Relaxed crystal structures

K2Hg3S4 (Pbcn), relaxed in r2SCAN+rVV10:
{"group": "Pbcn", "cell": {"a": 10.431, "b": 6.629, "c": 13.583}, "sites": [["Hg", "4c", 0, 0.0954, 0.25], ["Hg", "8d", 0.1564, 0.597, 0.2408], ["S", "8d", 0.1347, 0.3375, 0.3603], ["S", "8d", 0.1289, 0.871, 0.1295], ["K", "8d", 0.3805, 0.2338, 0.4994]]}

Na2Hg2CdS4 (Pbcn), relaxed in r2SCAN+rVV10:
{"group": "Pbcn", "cell": {"a": 9.673, "b": 6.643, "c": 12.751}, "sites": [["Cd", "4c", 0, 0.1226, 0.25], ["Hg", "8d", 0.1582, 0.6205, 0.2353], ["S", "8d", 0.1322, 0.3705, 0.3697], ["S", "8d", 0.1257, 0.8979, 0.117], ["Na", "8d", 0.3774, 0.2329, 0.4936]]}

Li2HgS2 (C2/m), relaxed in r2SCAN+rVV10:
{"group": "C2/m", "cell": {"a": 6.811, "b": 4.334, "c": 6.932, "beta": 107.04}, "sites": [["Hg", "2a", 0, 0, 0], ["S", "4i", 0.2993, 0, 0.276], ["Li", "4i", 0.3203, 0, 0.6415]]}

Li2HgS2 (Pna21), relaxed in r2SCAN+rVV10:
{"group": "Pna2_1", "cell": {"a": 7.205, "b": 7.945, "c": 6.76}, "sites": [["Hg", "4a", 0.0317, 0.1992, 0], ["Li", "4a", 0.0615, 0.6316, -0.1099], ["Li", "4a", 0.2498, 0.8672, 0.1435], ["S", "4a", 0.1126, 0.1122, 0.3239], ["S", "4a", 0.0847, 0.6143, 0.254]]}

Li2CdS2 (Pna21), relaxed in r2SCAN+rVV10:
{"group": "Pna2_1", "cell": {"a": 6.796, "b": 8.478, "c": 6.485}, "sites": [["Cd", "4a", 0.0695, 0.1328, 0], ["Li", "4a", 0.1032, 0.5927, -0.061], ["Li", "4a", 0.2631, 0.8182, 0.1247], ["S", "4a", 0.0551, 0.1389, 0.3867], ["S", "4a", 0.079, 0.6275, 0.3309]]}

Li2Cd3S4 (P42/nmc), relaxed in r2SCAN+rVV10:
{"group": "P4_2/nmc", "origin": 1, "cell": {"a": 4.094, "c": 23.433}, "sites": [["Cd", "2a", 0, 0, 0], ["Cd", "4c", 0, 0, 0.3734], ["Li", "4c", 0, 0, 0.2418], ["S", "4d", 0, 0.5, 0.0634], ["S", "4d", 0, 0.5, 0.3071]]}

Li4HgCd3S6 (P42cm), relaxed in r2SCAN+rVV10:
{"group": "P4_2cm", "cell": {"a": 5.795, "c": 17.506}, "sites": [["Hg", "2a", 0, 0, 0], ["Cd", "2b", 0.5, 0.5, -0.0023], ["Cd", "4c", 0, 0.5, 0.1684], ["Li", "2a", 0, 0, 0.3245], ["Li", "2b", 0.5, 0.5, 0.3207], ["Li", "4c", 0, 0.5, 0.3445], ["S", "4d", 0.2528, 0.2528, 0.084], ["S", "4d", 0.2485, 0.2485, 0.757], ["S", "4d", 0.2518, 0.2518, 0.4091]]}

Li8HgCd3S8 (Cmm2), relaxed in r2SCAN+rVV10:
{"group": "Cmm2", "cell": {"a": 8.099, "b": 8.12, "c": 11.705}, "sites": [["Hg", "2a", 0, 0, -0.0009], ["Cd", "2b", 0, 0.5, -0.0041], ["S", "4d", 0.2528, 0, 0.1272], ["Cd", "4c", 0.25, 0.25, 0.2551], ["S", "4e", 0, 0.2497, 0.39], ["Li", "2a", 0, 0, 0.497], ["Li", "2b", 0, 0.5, 0.4959], ["Li", "4c", 0.25, 0.25, 0.5144], ["S", "4d", 0.2496, 0, 0.626], ["Li", "2a", 0, 0, 0.7405], ["Li", "2b", 0, 0.5, 0.7366], ["Li", "4c", 0.25, 0.25, 0.7555], ["S", "4e", 0, 0.2517, 0.8613]]}

Li12HgCd5S12 (Cmm2), relaxed in r2SCAN+rVV10:
{"group": "Cmm2", "cell": {"a": 8.076, "b": 8.127, "c": 17.568}, "sites": [["Hg", "2a", 0, 0, -0.0019], ["Cd", "2b", 0, 0.5, -0.004], ["S", "4d", 0.2528, 0, 0.0838], ["Cd", "4c", 0.25, 0.25, 0.1689], ["S", "4e", 0, 0.2499, 0.2586], ["Li", "2a", 0, 0, 0.3252], ["Li", "2b", 0, 0.5, 0.3251], ["Li", "4c", 0.25, 0.25, 0.3459], ["S", "4d", 0.25, 0, 0.4123], ["Cd", "2a", 0, 0, 0.5019], ["Cd", "2b", 0, 0.5, 0.5018], ["S", "4e", 0, 0.25, 0.5916], ["Li", "2a", 0, 0, 0.6725], ["Li", "2b", 0, 0.5, 0.672], ["Li", "4c", 0.25, 0.25, 0.6651], ["S", "4d", 0.2497, 0, 0.7492], ["Li", "2a", 0, 0, 0.828], ["Li", "2b", 0, 0.5, 0.8254], ["Li", "4c", 0.25, 0.25, 0.8331], ["S", "4e", 0, 0.2518, 0.9062]]}

Li12HgCd5S12 (P-42m), relaxed in r2SCAN+rVV10:
{"group": "P-42m", "cell": {"a": 5.721, "c": 17.602}, "sites": [["Hg", "1a", 0, 0, 0], ["Cd", "1d", 0.5, 0.5, 0], ["S", "4n", 0.2519, 0.2519, 0.0868], ["Cd", "4m", 0, 0.5, 0.1723], ["S", "4n", 0.2499, 0.2499, 0.7377], ["Li", "2g", 0, 0, 0.3348], ["Li", "2h", 0.5, 0.5, 0.3347], ["Li", "4m", 0, 0.5, 0.3437], ["S", "4n", 0.25, 0.25, 0.4197], ["Li", "1c", 0, 0, 0.5], ["Li", "1b", 0.5, 0.5, 0.5], ["Li", "2f", 0.5, 0, 0.5]]}

Li12HgCd5S12 (C2), relaxed in r2SCAN+rVV10:
{"group": "C2", "cell": {"a": 5.723, "b": 5.771, "c": 35.235, "beta": 89.89}, "sites": [["Cd", "2a", 0, 0, 0], ["S", "4c", 0.2496, 0.2499, 0.0426], ["Cd", "4c", -0.0008, 0.5, 0.0852], ["S", "4c", 0.2487, 0.7499, 0.1278], ["Cd", "4c", -0.0018, -0.0001, 0.1703], ["S", "4c", 0.2477, 0.2499, 0.2151], ["Li", "4c", -0.0028, -0.0001, 0.2558], ["Li", "4c", -0.0027, 0.4999, 0.2509], ["S", "4c", 0.2468, 0.7499, 0.2935], ["Li", "4c", -0.0036, 0.0004, 0.334], ["Li", "4c", -0.0035, 0.4995, 0.3329], ["S", "4c", 0.247, 0.2499, 0.3735], ["Li", "4c", 0.008, -0.0078, 0.4137], ["Li", "4c", 0.008, 0.5078, 0.4134], ["S", "4c", 0.2657, 0.75, 0.4499], ["Hg", "2b", 0, 0.7493, 0.5]]}
